Relaxed surfaces of Sc2BiSe (R-3m)

Miller indices refer to the conventional cell with roughly a = 4.0 Å, c = 20.3 Å. A slab's termination, or an adsorbate's site, needn't be the most stable one. Unless it was free, the lattice is the bulk crystal's, which may come from another functional.

A (10-14) slab with Se2 beyond the crystal's formula (Bi8Sc16Se10), relaxed in r2SCAN:
34
Lattice="4.0279 0 0 0 16.3202 0 0 0 26.5475" pbc="T T F"
Bi 2.014 10.417 7.291
Se 2.014 6.55 7.583
Sc 0 8.27 7.749
Sc 0 12.611 7.694
Se 2.014 14.365 7.673
Bi 0 4.038 10.061
Sc 2.014 6.185 10.18
Sc 2.014 14.576 10.284
Se 0 8.276 10.407
Sc 2.014 10.241 10.401
Se 0 0.14 10.534
Bi 0 12.381 10.526
Sc 2.014 2.02 10.654
Sc 0 8.328 13.128
Sc 0 4.038 13.191
Bi 2.014 6.171 13.194
Se 2.014 2.092 13.274
Se 2.014 10.252 13.274
Sc 0 0.146 13.356
Sc 0 12.176 13.42
Bi 2.014 14.333 13.354
Sc 2.014 2.164 15.894
Se 0 4.044 16.013
Bi 0 8.123 16.022
Sc 2.014 10.263 16.146
Se 0 12.228 16.141
Sc 2.014 5.928 16.264
Sc 2.014 14.319 16.368
Bi 0 0.145 16.486
Sc 0 12.234 18.798
Se 2.014 6.139 18.875
Sc 0 7.893 18.854
Se 2.014 13.954 18.965
Bi 2.014 10.087 19.256
